Relaxed structures: Cmcm Ta3N5(001) on F-43m GaSb(110)

4 cells of Ta3N5(001) on 3 of GaSb(110), with [100] along [1-1-2]; the film is strained by +3.3% and −3.4% in the plane and +0.3% along its normal. The learned potential PET-MAD placed the film on the substrate, for up to three pairs of terminations. DFT then relaxed up to 6 Å on each side of the interface, with the rest of the substrate held and the rest of the film rigid, and the same atoms of each slab alone.

The strained slab of Cmcm Ta3N5(001) alone (100 N and 60 Ta atoms), relaxed in r2SCAN+rVV10:
160
Lattice="4.3202 6.1097 0 -8.6404 6.1097 0 0 0 38.4" pbc="T T F"
N -2.265 3.805 6.84
N -0.105 6.86 6.841
N -5.505 8.388 6.841
N -3.345 11.443 6.84
Ta -0.711 4.998 7.185
Ta -6.111 6.525 7.185
Ta 1.449 8.053 7.185
Ta -3.951 9.58 7.185
N 0.778 3.944 7.6
N -4.622 5.472 7.6
N 2.938 6.999 7.6
N -2.462 8.527 7.6
Ta 2.009 3.075 8.744
Ta -3.392 4.603 8.745
Ta 4.169 6.13 8.745
Ta -1.231 7.657 8.744
N -1.609 5.633 8.811
N -7.009 7.16 8.812
N 0.551 8.688 8.811
N -4.849 10.215 8.811
N 0.934 3.841 10.285
N -4.466 5.368 10.285
N 3.094 6.896 10.285
N -2.306 8.423 10.285
N -2.238 3.786 10.659
N -0.078 6.84 10.659
N -5.478 8.368 10.659
N -3.318 11.423 10.659
Ta -0.611 4.925 10.895
Ta -6.012 6.452 10.895
Ta 1.549 7.98 10.895
Ta -3.852 9.507 10.895
Ta 1.682 3.31 12.076
Ta -3.718 4.837 12.076
Ta 3.842 6.365 12.076
Ta -1.558 7.892 12.076
N -2.073 5.963 12.232
N -7.473 7.491 12.232
N 0.087 9.018 12.232
N -5.313 10.545 12.232
N 0.138 4.381 12.694
N -5.262 5.909 12.694
N 2.298 7.436 12.694
N -3.102 8.963 12.694
Ta -1.124 5.298 14.049
Ta -6.525 6.825 14.049
Ta 1.036 8.353 14.049
Ta -4.365 9.88 14.049
N -2.826 4.204 14.05
N -0.666 7.259 14.05
N -6.067 8.787 14.05
N -3.907 11.841 14.05
N 0.136 4.379 15.402
N -5.264 5.906 15.402
N 2.296 7.434 15.402
N -3.104 8.961 15.402
N -2.074 5.962 15.866
N -7.474 7.49 15.866
N 0.086 9.017 15.866
N -5.314 10.545 15.866
Ta 1.68 3.308 16.019
Ta -3.72 4.835 16.019
Ta 3.84 6.362 16.019
Ta -1.56 7.89 16.019
Ta -0.584 4.91 17.232
Ta -5.984 6.437 17.232
Ta 1.577 7.965 17.232
Ta -3.824 9.492 17.232
N -2.228 3.778 17.387
N -0.067 6.833 17.387
N -5.468 8.36 17.387
N -3.308 11.415 17.387
N 0.954 3.831 17.846
N -4.446 5.359 17.846
N 3.114 6.886 17.846
N -2.286 8.413 17.846
Ta -3.185 4.441 19.2
N -1.484 5.538 19.201
N -6.885 7.066 19.201
Ta -1.025 7.496 19.2
N 0.676 8.593 19.201
Ta -6.425 9.024 19.2
N -4.725 10.12 19.201
Ta -4.265 12.078 19.2
N 0.959 3.84 20.555
N -4.441 5.368 20.555
N 3.119 6.895 20.555
N -2.281 8.423 20.555
N -2.228 3.776 21.016
N -0.068 6.831 21.016
N -5.469 8.359 21.016
N -3.309 11.413 21.016
Ta -0.586 4.907 21.17
Ta -5.987 6.435 21.17
Ta 1.574 7.962 21.17
Ta -3.826 9.489 21.17
Ta 1.682 3.31 22.379
Ta -3.718 4.837 22.379
Ta 3.842 6.365 22.379
Ta -1.558 7.892 22.379
N -2.073 5.963 22.536
N -7.473 7.491 22.536
N 0.087 9.018 22.536
N -5.313 10.545 22.536
N 0.138 4.381 22.998
N -5.262 5.909 22.998
N 2.298 7.436 22.998
N -3.102 8.963 22.998
N -2.826 4.204 24.354
Ta -1.124 5.298 24.353
Ta -6.525 6.825 24.353
N -0.666 7.259 24.354
Ta 1.036 8.353 24.353
N -6.067 8.787 24.354
Ta -4.365 9.88 24.353
N -3.907 11.841 24.354
N 0.136 4.379 25.706
N -5.264 5.906 25.706
N 2.296 7.434 25.706
N -3.104 8.961 25.706
N -2.074 5.962 26.17
N -7.474 7.49 26.17
N 0.086 9.017 26.17
N -5.314 10.545 26.17
Ta 1.68 3.308 26.323
Ta -3.72 4.835 26.323
Ta 3.84 6.362 26.323
Ta -1.56 7.89 26.323
Ta -0.607 4.92 27.506
Ta -6.007 6.447 27.506
Ta 1.554 7.975 27.506
Ta -3.847 9.502 27.506
N -2.24 3.785 27.738
N -0.08 6.84 27.738
N -5.48 8.368 27.738
N -3.32 11.422 27.738
N 0.928 3.837 28.116
N -4.473 5.364 28.116
N 3.088 6.892 28.116
N -2.313 8.419 28.116
N -1.605 5.626 29.556
N -7.005 7.154 29.556
N 0.556 8.681 29.556
N -4.845 10.209 29.556
Ta 2.038 3.053 29.669
Ta -3.362 4.58 29.669
Ta 4.198 6.108 29.669
Ta -1.202 7.635 29.669
N 0.756 3.961 30.756
N -4.644 5.488 30.756
N 2.916 7.015 30.756
N -2.484 8.543 30.756
Ta -0.711 4.996 31.197
Ta -6.111 6.524 31.197
Ta 1.449 8.051 31.197
Ta -3.951 9.579 31.197
N -2.312 3.837 31.532
N -0.151 6.892 31.532
N -5.552 8.42 31.532
N -3.392 11.475 31.532
